Relaxed structures from a DFT study of a vacancy of O at the 180° domain wall on (100) in polar orthorhombic (Pca21) HfO2

They can include metastable forms and reference structures, such as a clean host or a free molecule. Learned potentials proposed many of the starting structures, and made any amorphous part.

The defect with the wall at one place (Hf64O127, charge +2), relaxed in r2SCAN+rVV10:
191
Lattice="5.0433 5.0175 0 -5.0433 5.0175 0 -0.0796 -0.0986 41.7542" pbc="T T T"
Hf 0.038 4.922 0.204
Hf 0.041 9.94 0.205
O -2.863 5.766 0.61
O 2.173 5.772 0.613
O -1.29 3.405 1.254
O -1.291 8.422 1.259
O 1.227 3.584 1.366
O 1.226 8.602 1.365
O -0.538 0.788 1.945
O -0.536 5.804 1.949
Hf -2.458 4.879 2.463
Hf 2.584 4.878 2.463
Hf 0.021 2.555 2.804
Hf 0.02 7.573 2.805
O -3.133 6.617 3.244
O 1.911 6.617 3.245
O -1.215 3.934 3.856
O 3.828 3.935 3.857
O -3.741 3.915 3.981
O 1.302 3.915 3.982
O -0.635 1.572 4.533
O -0.636 6.59 4.534
Hf -2.479 2.55 5.058
Hf 2.564 2.551 5.058
Hf 0.049 4.878 5.404
Hf 0.05 9.896 5.404
O -3.149 5.85 5.887
O 1.895 5.85 5.887
O -1.21 3.5 6.45
O -1.211 8.517 6.45
O 1.31 3.505 6.597
O 1.31 8.523 6.597
O -0.624 0.833 7.154
O -0.624 5.85 7.155
Hf -2.466 4.872 7.663
Hf 2.578 4.872 7.663
Hf 0.059 2.543 8.007
Hf 0.059 7.561 8.007
O -3.136 6.59 8.506
O 1.907 6.59 8.506
O -1.201 3.913 9.062
O 3.842 3.913 9.062
O -3.723 3.918 9.202
O 1.32 3.918 9.202
O -0.6 1.575 9.789
O -0.6 6.593 9.789
Hf -2.457 2.543 10.265
Hf -2.457 7.56 10.266
Hf 0.074 4.867 10.608
Hf 0.074 9.885 10.608
O -3.099 5.817 11.1
O 1.944 5.817 11.1
O -1.2 3.517 11.68
O -1.2 8.535 11.68
O 1.319 3.472 11.786
O 1.319 8.49 11.787
O -0.502 0.777 12.459
O -0.502 5.794 12.459
Hf -2.456 4.878 12.86
Hf 2.587 4.879 12.859
Hf 0.098 2.556 13.192
Hf 0.098 7.574 13.192
O -2.821 6.721 13.599
O 2.223 6.721 13.599
O -1.29 3.784 14.348
O 3.754 3.784 14.348
O -3.81 4.117 14.345
O 1.234 4.117 14.344
O 0.241 1.707 15.094
O 0.242 6.725 15.095
Hf 2.358 2.557 15.455
Hf 2.358 7.574 15.455
Hf -0.122 4.878 15.786
Hf -0.122 9.895 15.786
O -2.079 5.8 16.241
O 2.964 5.799 16.242
O 1.148 3.474 16.901
O 1.148 8.491 16.903
O -1.376 3.513 17.015
O -1.377 8.53 17.015
O 0.519 0.792 17.6
O 0.518 5.81 17.6
Hf -2.651 4.868 18.037
Hf 2.391 4.867 18.039
Hf -0.118 2.542 18.382
Hf -0.118 7.559 18.381
O -1.97 6.579 18.915
O 3.07 6.582 18.914
O -3.89 3.904 19.494
O 1.152 3.903 19.489
O -1.373 3.91 19.63
O 3.671 3.91 19.632
O 0.561 1.564 20.196
O 0.561 6.585 20.197
Hf -2.631 2.53 20.64
Hf 2.412 2.526 20.643
Hf -0.103 4.859 20.988
Hf -0.096 9.869 20.987
O 3.109 5.848 21.55
O -1.95 5.838 21.555
O 1.165 3.495 22.094
O 1.169 8.506 22.116
O -1.359 3.481 22.24
O -1.355 8.493 22.24
O 0.578 0.803 22.814
O 0.58 5.831 22.813
Hf 2.435 4.871 23.233
Hf -2.614 4.861 23.257
Hf -0.097 2.525 23.584
Hf -0.082 7.553 23.606
O -1.919 6.558 24.177
O 3.107 6.571 24.181
O 1.186 3.887 24.693
O -3.864 3.906 24.769
O -1.347 3.911 24.848
O 3.696 3.929 24.834
O 0.591 1.556 25.425
O 0.597 6.582 25.443
Hf 2.438 2.553 25.832
Hf -2.603 2.517 25.875
Hf -0.029 4.801 26.178
Hf -0.094 9.879 26.22
O 3.122 5.85 26.801
O -1.817 5.907 26.816
O 1.199 3.441 27.324
O -1.322 3.49 27.423
O -1.364 8.523 27.406
O 1.186 8.478 27.497
O 0.616 0.79 28.043
O 0.602 5.729 28.008
Hf -2.562 4.92 28.37
Hf 2.47 4.856 28.506
Hf -0.25 7.365 28.7
Hf -0.073 2.534 28.838
O 3.186 6.538 29.424
O -2.016 6.609 29.38
O 1.153 3.95 29.948
O 3.887 3.902 30.037
O -1.564 3.968 30.035
O 0.625 6.746 30.495
O 0.646 1.545 30.601
Hf -2.6 2.497 31.167
Hf 2.446 2.613 31.179
Hf -0.125 4.937 31.493
Hf 4.824 5.035 31.572
O -1.884 5.951 32.005
O 3.037 5.872 32.051
O -3.857 3.712 32.229
O 1.136 3.558 32.533
O -1.364 3.547 32.655
O -1.382 8.59 32.728
O 0.589 5.955 33.144
O 0.547 0.914 33.255
Hf -2.684 4.892 33.745
Hf 2.36 4.876 33.855
Hf -0.165 2.588 34.162
Hf -0.227 7.527 34.158
O -2.025 6.595 34.611
O 3.057 6.607 34.599
O -3.97 3.893 35.037
O 1.073 3.952 35.17
O 3.596 3.911 35.337
O -1.45 3.952 35.289
O 0.503 6.573 35.836
O 0.506 1.583 35.865
Hf -2.708 2.572 36.394
Hf 2.332 2.559 36.447
Hf -0.192 4.891 36.782
Hf 4.844 4.912 36.76
O -2.025 5.865 37.227
O 3.004 5.869 37.211
O 1.067 8.552 37.729
O 1.068 3.519 37.785
O -1.459 3.507 37.895
O -1.457 8.539 37.917
O 0.453 0.828 38.503
O 0.463 5.855 38.499
Hf -2.696 4.877 39.025
Hf 2.353 4.884 39.033
Hf -0.226 2.559 39.369
Hf -0.23 7.576 39.364
O -2.161 6.663 39.8
O 2.887 6.667 39.805
O -3.899 3.838 40.383
O 1.146 3.846 40.397
O -1.376 4.047 40.492
O 3.667 4.045 40.503
O 0.161 1.656 41.145
O 0.149 6.675 41.144
Hf 2.329 2.506 41.629
Hf 2.326 7.524 41.629

The defect with the wall at one place (Hf64O127, charge +2), relaxed in r2SCAN+rVV10:
191
Lattice="5.0433 5.0175 0 -5.0433 5.0175 0 -0.0796 -0.0986 41.7542" pbc="T T T"
Hf -4.914 4.936 0.134
Hf 0.129 4.936 0.133
O -2.741 5.789 0.605
O 2.298 5.789 0.606
O -1.207 3.408 1.252
O -1.207 8.424 1.256
O 1.315 3.603 1.356
O 1.315 8.623 1.36
O -0.427 0.788 1.947
O -0.426 5.806 1.949
Hf -2.358 4.895 2.395
Hf 2.684 4.894 2.395
Hf 0.109 2.572 2.732
Hf 0.111 7.589 2.734
O -3.041 6.625 3.248
O 2.007 6.626 3.25
O -1.124 3.943 3.842
O 3.92 3.946 3.85
O -3.649 3.93 3.989
O 1.393 3.938 3.975
O -0.544 1.593 4.535
O -0.547 6.614 4.533
Hf -2.385 2.564 4.993
Hf -2.389 7.581 4.987
Hf -4.908 4.89 5.34
Hf 0.131 4.896 5.332
O -3.07 5.881 5.896
O 1.965 5.889 5.901
O -1.13 3.538 6.431
O -1.127 8.542 6.45
O 1.394 3.524 6.586
O 1.397 8.556 6.638
O -0.561 0.859 7.141
O -0.549 5.88 7.157
Hf -2.38 4.92 7.61
Hf 2.658 4.9 7.59
Hf 0.127 2.566 7.92
Hf 0.126 7.595 7.97
O -3.093 6.606 8.512
O 1.954 6.578 8.542
O -1.132 3.917 9.029
O 3.915 3.954 9.073
O 1.393 3.959 9.197
O -3.653 3.904 9.324
O -0.561 1.583 9.757
O -0.594 6.613 9.768
Hf -2.357 2.521 10.214
Hf -2.414 7.611 10.207
Hf 0.11 4.883 10.512
Hf -4.936 4.9 10.619
O -3.127 5.937 11.116
O 1.879 5.959 11.227
O -1.186 3.578 11.638
O -1.208 8.572 11.71
O 1.336 3.562 11.835
O -3.753 3.705 12.122
O -0.572 5.878 12.315
O -0.686 0.937 12.364
Hf -2.354 5.035 12.793
Hf 2.598 4.941 12.875
Hf 0.028 2.616 13.189
Hf 0.029 7.518 13.197
O -3.216 6.562 13.768
O 1.847 6.751 13.872
O -1.413 3.905 14.329
O -1.002 8.988 14.331
O 1.323 3.952 14.419
O -0.709 6.54 14.943
O -0.554 1.594 14.989
Hf 2.549 2.535 15.529
Hf -2.321 2.352 15.667
Hf 0.006 4.858 15.862
Hf -0.005 9.941 15.999
O -3.183 5.808 16.325
O 1.877 5.73 16.359
O -1.245 8.508 16.945
O 1.289 8.479 16.87
O 1.277 3.442 17.043
O -1.204 3.506 16.962
O -0.746 0.888 17.556
O -0.644 5.85 17.568
Hf -2.472 4.862 18.148
Hf 2.505 4.802 18.19
Hf 0.039 2.554 18.536
Hf 0.036 7.535 18.494
O -3.154 6.577 18.941
O 1.882 6.585 18.922
O -1.22 3.929 19.534
O 3.823 3.911 19.521
O -3.748 3.908 19.596
O 1.289 3.889 19.672
O -0.642 1.543 20.197
O -0.625 6.572 20.192
Hf -2.485 2.536 20.761
Hf -2.47 7.543 20.783
Hf 0.044 4.87 21.136
Hf 0.05 9.877 21.112
O -3.136 5.815 21.549
O 1.905 5.826 21.551
O -1.212 3.476 22.127
O -1.207 8.498 22.127
O 1.306 8.502 22.243
O 1.311 3.491 22.265
O -0.601 0.81 22.83
O -0.615 5.836 22.837
Hf -2.468 4.848 23.38
Hf 2.582 4.855 23.379
Hf 0.07 2.526 23.723
Hf 0.07 7.548 23.726
O -3.096 6.604 24.148
O 1.947 6.608 24.148
O -1.204 3.888 24.737
O 3.839 3.888 24.738
O -3.731 3.923 24.846
O 1.314 3.923 24.85
O -0.503 1.599 25.507
O -0.502 6.617 25.507
Hf -2.458 2.525 25.976
Hf -2.46 7.543 25.976
Hf -4.937 4.845 26.309
Hf 0.107 4.844 26.307
O -2.827 5.695 26.656
O 2.219 5.696 26.656
O 1.228 3.289 27.409
O -1.292 3.621 27.402
O 1.228 8.307 27.408
O -1.292 8.638 27.402
O 0.234 0.689 28.151
O 0.236 5.706 28.151
Hf -2.675 4.855 28.57
Hf 2.368 4.855 28.571
Hf -0.126 2.532 28.904
Hf -0.126 7.549 28.903
O -2.081 6.637 29.291
O 2.962 6.637 29.291
O -3.901 3.944 29.966
O 1.143 3.944 29.966
O -1.38 3.896 30.071
O 3.663 3.896 30.071
O 0.518 1.598 30.651
O 0.518 6.616 30.651
Hf -2.656 2.553 31.155
Hf 2.387 2.553 31.156
Hf -0.126 4.875 31.498
Hf -0.126 9.893 31.498
O -1.982 5.843 31.96
O 3.061 5.843 31.96
O 1.14 3.502 32.552
O 1.14 8.52 32.551
O -1.382 3.509 32.691
O -1.382 8.527 32.691
O 0.552 0.834 33.243
O 0.553 5.852 33.243
Hf -2.642 4.881 33.756
Hf 2.401 4.881 33.756
Hf -0.118 2.551 34.101
Hf -0.118 7.568 34.101
O -1.962 6.595 34.595
O 3.082 6.595 34.596
O -3.896 3.924 35.155
O 1.147 3.924 35.155
O -1.374 3.927 35.302
O 3.67 3.927 35.302
O 0.565 1.579 35.863
O 0.565 6.597 35.863
Hf -2.635 2.555 36.359
Hf 2.408 2.555 36.359
Hf -0.108 4.881 36.705
Hf -0.108 9.899 36.705
O -1.95 5.86 37.216
O 3.093 5.86 37.216
O 1.156 3.519 37.77
O 1.156 8.537 37.77
O -1.371 3.502 37.896
O -1.371 8.52 37.896
O 0.545 0.82 38.505
O 0.545 5.838 38.505
Hf -2.606 4.883 38.958
Hf 2.437 4.883 38.959
Hf -0.128 2.559 39.299
Hf -0.128 7.576 39.299
O -2.054 6.655 39.801
O 2.99 6.655 39.803
O -3.813 3.857 40.386
O 1.231 3.857 40.386
O -1.294 4.038 40.493
O 3.749 4.038 40.495
O 0.275 1.672 41.14
O 0.272 6.691 41.141
Hf -2.624 2.523 41.557
Hf 2.42 2.523 41.558

The defect with the wall at one place (Hf64O127, charge +2), relaxed in r2SCAN+rVV10:
191
Lattice="5.0433 5.0175 0 -5.0433 5.0175 0 -0.0796 -0.0986 41.7542" pbc="T T T"
Hf 0.081 4.913 0.162
Hf 0.081 9.931 0.162
O -2.803 5.762 0.614
O 2.24 5.762 0.614
O -1.254 3.384 1.261
O -1.253 8.401 1.261
O 1.266 3.577 1.366
O 1.266 8.594 1.366
O -0.482 0.764 1.955
O -0.481 5.782 1.955
Hf -2.41 4.864 2.421
Hf 2.633 4.864 2.421
Hf 0.063 2.543 2.759
Hf 0.063 7.561 2.76
O -3.087 6.599 3.252
O 1.956 6.599 3.252
O -1.172 3.915 3.855
O 3.871 3.915 3.855
O -3.697 3.903 3.982
O 1.346 3.904 3.981
O -0.588 1.562 4.541
O -0.588 6.579 4.541
Hf -2.434 2.531 5.013
Hf -2.434 7.549 5.012
Hf 0.091 4.859 5.36
Hf 0.091 9.877 5.361
O -3.107 5.838 5.896
O 1.935 5.839 5.897
O -1.169 3.489 6.449
O -1.169 8.506 6.449
O 1.353 3.484 6.594
O 1.353 8.503 6.596
O -0.58 0.813 7.163
O -0.581 5.83 7.164
Hf -2.424 4.862 7.617
Hf 2.619 4.86 7.618
Hf 0.097 2.532 7.962
Hf 0.097 7.548 7.963
O -3.102 6.569 8.516
O 1.946 6.57 8.516
O -1.163 3.893 9.061
O 3.881 3.892 9.062
O -3.681 3.902 9.203
O 1.359 3.91 9.199
O -0.564 1.561 9.8
O -0.56 6.579 9.801
Hf -2.417 2.527 10.222
Hf -2.419 7.539 10.225
Hf 0.105 4.846 10.566
Hf 0.112 9.863 10.564
O -3.058 5.802 11.107
O 1.967 5.817 11.112
O -1.168 3.512 11.679
O -1.161 8.515 11.682
O 1.352 3.453 11.781
O 1.356 8.48 11.811
O -0.467 0.75 12.451
O -0.473 5.786 12.49
Hf -2.425 4.869 12.837
Hf 2.631 4.868 12.803
Hf 0.101 2.534 13.143
Hf 0.138 7.557 13.173
O -2.826 6.693 13.612
O 2.289 6.706 13.62
O -1.259 3.785 14.334
O 3.791 3.769 14.335
O 1.28 4.102 14.324
O -3.768 4.112 14.426
O 0.211 1.698 15.092
O 0.317 6.732 15.139
Hf 2.372 2.588 15.4
Hf 2.387 7.558 15.451
Hf -0.054 4.832 15.725
Hf -0.122 9.896 15.775
O -1.986 5.84 16.23
O 2.953 5.787 16.272
O 1.182 3.426 16.896
O -1.335 3.507 16.959
O -1.373 8.54 16.962
O 1.193 8.445 17.11
O 0.563 0.764 17.602
O 0.486 5.688 17.598
Hf -2.578 4.934 17.899
Hf 2.427 4.85 18.052
Hf -0.243 7.395 18.265
Hf -0.101 2.539 18.38
O 3.143 6.546 18.933
O -2.047 6.63 18.885
O 1.135 3.948 19.502
O 3.861 3.907 19.592
O -1.573 3.966 19.575
O 0.618 1.545 20.142
O 0.611 6.753 20.054
Hf 2.429 2.61 20.717
Hf 2.437 7.517 20.708
Hf -0.136 4.934 21.036
Hf 4.819 5.027 21.122
O -1.9 5.947 21.535
O 3.034 5.874 21.588
O 1.176 8.714 21.791
O 1.129 3.554 22.078
O -1.37 3.55 22.2
O -1.394 8.589 22.274
O 0.581 5.948 22.687
O 0.548 0.911 22.795
Hf -2.683 4.894 23.292
Hf 2.355 4.877 23.397
Hf -0.163 2.587 23.703
Hf -0.218 7.534 23.695
O 3.061 6.605 24.14
O -2.014 6.593 24.15
O -3.967 3.9 24.587
O 1.075 3.952 24.713
O -1.448 3.946 24.839
O 3.598 3.91 24.882
O 0.52 1.581 25.394
O 0.517 6.572 25.364
Hf 2.343 7.585 25.941
Hf 2.341 2.557 25.99
Hf -0.186 4.893 26.318
Hf 4.853 4.912 26.297
O -2.008 5.871 26.768
O 3.025 5.875 26.754
O 1.076 3.516 27.323
O 1.074 8.547 27.271
O -1.445 3.522 27.466
O -1.443 8.552 27.484
O 0.509 0.859 28.001
O 0.516 5.884 27.996
Hf -2.704 4.884 28.573
Hf 2.344 4.89 28.58
Hf -0.182 2.554 28.919
Hf -0.186 7.572 28.913
O -2.015 6.595 29.376
O 3.03 6.599 29.378
O -3.965 3.925 29.918
O 1.08 3.933 29.931
O -1.442 3.923 30.088
O 3.603 3.921 30.094
O 0.514 1.569 30.619
O 0.51 6.588 30.618
Hf -2.698 2.554 31.182
Hf 2.347 2.555 31.184
Hf -0.177 4.889 31.523
Hf 4.866 4.889 31.523
O -2.011 5.861 31.995
O 3.033 5.861 31.994
O 1.086 3.51 32.546
O 1.085 8.53 32.542
O -1.434 3.515 32.704
O -1.433 8.533 32.706
O 0.516 0.848 33.241
O 0.517 5.866 33.24
Hf -2.691 4.88 33.787
Hf 2.353 4.88 33.788
Hf -0.172 2.549 34.129
Hf -0.172 7.566 34.129
O -2.006 6.591 34.611
O 3.037 6.591 34.611
O -3.949 3.919 35.16
O 1.094 3.92 35.162
O -1.426 3.921 35.316
O 3.617 3.921 35.316
O 0.517 1.568 35.866
O 0.517 6.586 35.866
Hf -2.685 2.547 36.389
Hf 2.358 2.547 36.389
Hf -0.16 4.877 36.735
Hf 4.883 4.877 36.735
O -2.002 5.85 37.226
O 3.041 5.85 37.226
O 1.103 3.508 37.779
O 1.103 8.525 37.779
O -1.423 3.493 37.908
O -1.423 8.511 37.908
O 0.496 0.81 38.512
O 0.496 5.828 38.512
Hf -2.657 4.867 38.989
Hf 2.386 4.867 38.989
Hf -0.182 2.545 39.328
Hf -0.182 7.562 39.328
O -2.107 6.642 39.81
O 2.936 6.642 39.81
O -3.861 3.834 40.395
O 1.182 3.835 40.395
O -1.343 4.023 40.504
O 3.701 4.023 40.504
O 0.218 1.649 41.149
O 0.217 6.667 41.149
Hf -2.675 2.498 41.587
Hf 2.368 2.498 41.587

The defect with the wall at one place (Hf64O127, charge +2), relaxed in r2SCAN+rVV10:
191
Lattice="5.0433 5.0175 0 -5.0433 5.0175 0 -0.0796 -0.0986 41.7542" pbc="T T T"
Hf 0.08 4.91 0.161
Hf 0.08 9.927 0.161
O -2.806 5.758 0.612
O 2.237 5.758 0.612
O -1.254 3.379 1.258
O -1.254 8.397 1.258
O 1.265 3.572 1.364
O 1.265 8.59 1.364
O -0.484 0.76 1.951
O -0.484 5.778 1.952
Hf -2.411 4.86 2.42
Hf 2.632 4.86 2.42
Hf 0.062 2.538 2.758
Hf 0.062 7.556 2.758
O -3.09 6.593 3.249
O 1.954 6.593 3.249
O -1.173 3.909 3.852
O 3.871 3.91 3.852
O -3.698 3.897 3.98
O 1.346 3.898 3.979
O -0.591 1.555 4.536
O -0.591 6.573 4.536
Hf -2.435 2.525 5.012
Hf -2.436 7.543 5.011
Hf 0.089 4.854 5.357
Hf 0.089 9.872 5.358
O -3.111 5.834 5.894
O 1.931 5.835 5.895
O -1.17 3.482 6.444
O -1.17 8.499 6.444
O 1.353 3.479 6.594
O 1.353 8.499 6.597
O -0.588 0.809 7.152
O -0.588 5.827 7.153
Hf -2.424 4.854 7.617
Hf 2.619 4.853 7.617
Hf 0.094 2.523 7.958
Hf 0.094 7.541 7.96
O -3.112 6.554 8.518
O 1.934 6.555 8.517
O -1.164 3.884 9.054
O 3.88 3.886 9.055
O -3.683 3.891 9.213
O 1.36 3.897 9.205
O -0.581 1.542 9.774
O -0.58 6.561 9.772
Hf -2.42 2.511 10.221
Hf -2.42 7.529 10.221
Hf 0.098 4.843 10.561
Hf 0.105 9.861 10.566
O -3.09 5.819 11.132
O 1.933 5.833 11.139
O -1.16 3.483 11.666
O -1.152 8.494 11.666
O 1.357 3.459 11.804
O 1.373 8.49 11.836
O -0.565 0.798 12.402
O -0.571 5.805 12.413
Hf -2.411 4.847 12.835
Hf 2.633 4.842 12.819
Hf 0.098 2.523 13.156
Hf 0.124 7.527 13.179
O -3.11 6.574 13.717
O 1.986 6.54 13.759
O -1.165 3.831 14.283
O 3.901 3.876 14.276
O 1.367 3.922 14.385
O -3.67 3.856 14.463
O -0.548 1.526 15.117
O -0.471 6.621 15.055
Hf -2.402 7.571 15.379
Hf -2.449 2.454 15.493
Hf 0.065 4.784 15.742
Hf -4.831 4.856 15.797
O -2.761 5.681 16.095
O 1.974 5.774 16.433
O 1.29 3.315 16.947
O -1.24 3.467 16.906
O -1.229 8.714 16.896
O 1.315 8.348 17.225
O -0.419 5.646 17.606
O 0.438 0.66 17.773
Hf -2.458 4.99 17.927
Hf 2.51 4.773 18.102
Hf -0.216 7.46 18.308
Hf -0.029 2.507 18.39
O 3.144 6.53 18.901
O -2.231 6.82 18.852
O 1.172 4.047 19.496
O -1.516 3.948 19.597
O 3.914 3.895 19.62
O 0.644 6.716 19.999
O 0.551 1.674 20.247
Hf -2.574 2.498 20.678
Hf 2.427 2.629 20.747
Hf -0.118 4.927 21.037
Hf 4.836 5.06 21.13
O -1.886 5.959 21.508
O 3.033 5.875 21.589
O -3.833 3.724 21.72
O 1.142 3.579 22.101
O -1.359 3.553 22.209
O -1.368 8.612 22.288
O 0.592 5.972 22.68
O 0.565 0.91 22.816
Hf -2.675 4.886 23.284
Hf 2.365 4.89 23.406
Hf -0.153 2.595 23.712
Hf -0.225 7.525 23.706
O -2.015 6.589 24.148
O 3.076 6.611 24.148
O -3.956 3.891 24.568
O 1.082 3.96 24.721
O -1.441 3.951 24.843
O 3.602 3.908 24.894
O 0.525 1.587 25.404
O 0.523 6.571 25.371
Hf -2.696 2.574 25.944
Hf 2.343 2.561 25.999
Hf -0.182 4.895 26.326
Hf 4.851 4.92 26.303
O -2.002 5.875 26.773
O 3.027 5.88 26.759
O 1.079 3.518 27.33
O 1.075 8.554 27.267
O -1.444 3.524 27.469
O -1.442 8.557 27.491
O 0.509 0.861 28.007
O 0.519 5.887 28.002
Hf -2.703 4.886 28.576
Hf 2.346 4.892 28.588
Hf -0.181 2.556 28.925
Hf -0.186 7.573 28.917
O -2.014 6.597 29.378
O 3.033 6.601 29.382
O -3.964 3.926 29.918
O 1.081 3.935 29.936
O -1.441 3.926 30.089
O 3.603 3.922 30.098
O 0.515 1.57 30.622
O 0.511 6.59 30.621
Hf -2.697 2.556 31.185
Hf 2.348 2.556 31.189
Hf -0.176 4.89 31.527
Hf 4.866 4.891 31.526
O -2.01 5.861 31.996
O 3.033 5.862 31.996
O 1.086 3.51 32.549
O 1.085 8.53 32.543
O -1.433 3.515 32.704
O -1.433 8.534 32.707
O 0.516 0.848 33.242
O 0.518 5.866 33.242
Hf -2.69 4.88 33.789
Hf 2.353 4.88 33.791
Hf -0.172 2.549 34.131
Hf -0.172 7.566 34.131
O -2.006 6.591 34.61
O 3.037 6.591 34.61
O -3.95 3.919 35.161
O 1.094 3.92 35.163
O -1.427 3.921 35.315
O 3.617 3.92 35.316
O 0.517 1.568 35.866
O 0.516 6.585 35.866
Hf -2.685 2.546 36.39
Hf 2.358 2.546 36.391
Hf -0.16 4.876 36.736
Hf 4.883 4.876 36.736
O -2.003 5.848 37.225
O 3.04 5.848 37.225
O 1.102 3.506 37.779
O 1.102 8.523 37.778
O -1.423 3.491 37.907
O -1.423 8.509 37.907
O 0.495 0.808 38.511
O 0.495 5.826 38.511
Hf -2.658 4.864 38.989
Hf 2.386 4.864 38.989
Hf -0.183 2.542 39.328
Hf -0.184 7.56 39.328
O -2.108 6.639 39.808
O 2.935 6.639 39.808
O -3.862 3.831 40.394
O 1.181 3.831 40.394
O -1.343 4.021 40.501
O 3.7 4.021 40.502
O 0.216 1.646 41.146
O 0.215 6.664 41.147
Hf -2.676 2.494 41.586
Hf 2.367 2.494 41.586

The defect with the wall at one place (Hf64O127, charge +2), relaxed in r2SCAN+rVV10:
191
Lattice="5.0433 5.0175 0 -5.0433 5.0175 0 -0.0796 -0.0986 41.7542" pbc="T T T"
Hf 0.085 4.909 0.151
Hf 0.085 9.926 0.151
O -2.801 5.754 0.603
O 2.241 5.754 0.603
O -1.25 3.374 1.248
O -1.25 8.391 1.249
O 1.269 3.57 1.354
O 1.269 8.588 1.355
O -0.48 0.754 1.942
O -0.48 5.772 1.942
Hf -2.405 4.853 2.407
Hf 2.638 4.853 2.407
Hf 0.067 2.532 2.743
Hf 0.067 7.55 2.744
O -3.085 6.585 3.236
O 1.959 6.585 3.236
O -1.166 3.901 3.838
O 3.877 3.901 3.84
O -3.69 3.888 3.967
O 1.353 3.889 3.964
O -0.584 1.546 4.521
O -0.584 6.564 4.521
Hf -2.428 2.513 4.994
Hf -2.429 7.531 4.995
Hf 0.097 4.844 5.339
Hf 0.097 9.862 5.34
O -3.102 5.822 5.878
O 1.938 5.823 5.879
O -1.16 3.469 6.424
O -1.159 8.485 6.428
O 1.362 3.466 6.574
O 1.363 8.487 6.582
O -0.581 0.794 7.132
O -0.58 5.812 7.134
Hf -2.413 4.837 7.597
Hf 2.628 4.838 7.596
Hf 0.102 2.507 7.934
Hf 0.106 7.525 7.937
O -3.108 6.532 8.498
O 1.943 6.538 8.498
O -1.153 3.865 9.028
O 3.892 3.869 9.037
O -3.668 3.865 9.207
O 1.371 3.878 9.18
O -0.572 1.52 9.745
O -0.577 6.541 9.74
Hf -2.405 2.487 10.206
Hf -2.409 7.507 10.191
Hf 0.108 4.832 10.528
Hf 0.115 9.839 10.546
O -3.091 5.808 11.117
O 1.939 5.811 11.109
O -1.144 3.47 11.627
O -1.139 8.462 11.649
O 1.38 3.44 11.774
O 1.378 8.483 11.865
O -0.587 0.783 12.341
O -0.572 5.803 12.37
Hf -2.389 4.841 12.818
Hf 2.643 4.803 12.782
Hf 0.119 2.488 13.1
Hf 0.105 7.511 13.189
O -3.115 6.518 13.72
O 1.931 6.482 13.717
O -1.139 3.813 14.223
O -1.148 8.879 14.269
O 1.374 3.887 14.376
O -3.66 3.78 14.577
O -0.545 1.487 14.942
O -0.605 6.532 15.015
Hf -2.347 2.378 15.366
Hf -2.463 7.541 15.406
Hf 0.089 4.778 15.728
Hf 0.11 9.84 15.829
O -3.069 5.801 16.299
O 1.924 5.839 16.403
O -1.339 3.521 16.837
O -1.276 8.556 16.87
O 1.222 3.371 16.999
O -0.442 0.81 17.545
O -0.402 5.657 17.594
O 1.187 8.648 17.631
Hf -2.361 4.993 17.978
Hf 2.595 4.873 18.078
Hf -0.173 2.581 18.41
Hf -0.241 7.463 18.405
O -2.242 6.795 18.896
O 2.856 6.671 18.992
O 1.201 4.098 19.538
O -1.474 3.942 19.636
O 3.881 3.939 19.636
O 0.513 1.587 20.12
O 0.497 6.748 20.152
Hf 2.378 2.658 20.747
Hf 2.388 7.541 20.767
Hf -0.137 4.948 21.071
Hf 4.797 5.063 21.18
O -1.962 5.955 21.525
O 3.003 5.899 21.624
O 1.12 8.724 21.859
O 1.087 3.564 22.123
O -1.413 3.577 22.246
O 3.612 3.604 22.297
O 0.554 5.965 22.744
O 0.535 0.956 22.817
Hf -2.695 4.932 23.32
Hf 2.329 4.907 23.435
Hf -0.189 2.626 23.738
Hf -0.225 7.576 23.714
O -2.024 6.629 24.168
O 3.042 6.632 24.171
O -3.98 3.941 24.621
O 1.057 3.982 24.75
O 3.583 3.941 24.904
O -1.465 3.976 24.869
O 0.507 1.609 25.416
O 0.497 6.612 25.393
Hf -2.715 2.595 25.969
Hf 2.33 2.583 26.012
Hf -0.198 4.924 26.342
Hf 4.843 4.938 26.318
O -2.022 5.896 26.788
O 3.013 5.9 26.775
O 1.065 3.54 27.346
O 1.062 8.572 27.299
O -1.456 3.548 27.486
O 3.59 3.558 27.501
O 0.498 0.881 28.02
O 0.507 5.907 28.018
Hf -2.714 4.907 28.592
Hf 2.335 4.911 28.598
Hf -0.191 2.578 28.934
Hf -0.194 7.596 28.93
O -2.023 6.618 29.39
O 3.022 6.621 29.393
O -3.973 3.946 29.937
O 1.072 3.953 29.949
O -1.45 3.945 30.101
O 3.594 3.942 30.106
O 0.505 1.589 30.633
O 0.502 6.609 30.633
Hf -2.703 2.57 31.194
Hf 2.341 2.571 31.196
Hf -0.181 4.906 31.533
Hf 4.861 4.906 31.534
O -2.017 5.875 32.004
O 3.026 5.875 32.004
O 1.08 3.523 32.558
O 1.08 8.543 32.554
O -1.438 3.528 32.71
O -1.438 8.546 32.712
O 0.512 0.86 33.25
O 0.513 5.878 33.249
Hf -2.694 4.891 33.794
Hf 2.349 4.891 33.795
Hf -0.175 2.562 34.134
Hf -0.175 7.579 34.134
O -2.008 6.602 34.614
O 3.035 6.602 34.614
O -3.952 3.928 35.166
O 1.092 3.929 35.168
O -1.429 3.931 35.317
O 3.614 3.931 35.318
O 0.514 1.577 35.868
O 0.514 6.595 35.869
Hf -2.686 2.553 36.39
Hf 2.357 2.553 36.39
Hf -0.16 4.883 36.735
Hf 4.883 4.883 36.734
O -2.004 5.853 37.224
O 3.04 5.853 37.224
O 1.102 3.51 37.779
O 1.102 8.528 37.778
O -1.423 3.495 37.904
O -1.423 8.513 37.904
O 0.497 0.811 38.51
O 0.497 5.829 38.51
Hf -2.656 4.867 38.985
Hf 2.387 4.867 38.985
Hf -0.181 2.546 39.322
Hf -0.181 7.563 39.322
O -2.104 6.641 39.803
O 2.939 6.641 39.803
O -3.859 3.83 40.388
O 1.185 3.831 40.388
O -1.341 4.022 40.496
O 3.703 4.022 40.496
O 0.22 1.646 41.141
O 0.22 6.664 41.141
Hf -2.674 2.491 41.578
Hf 2.37 2.491 41.578
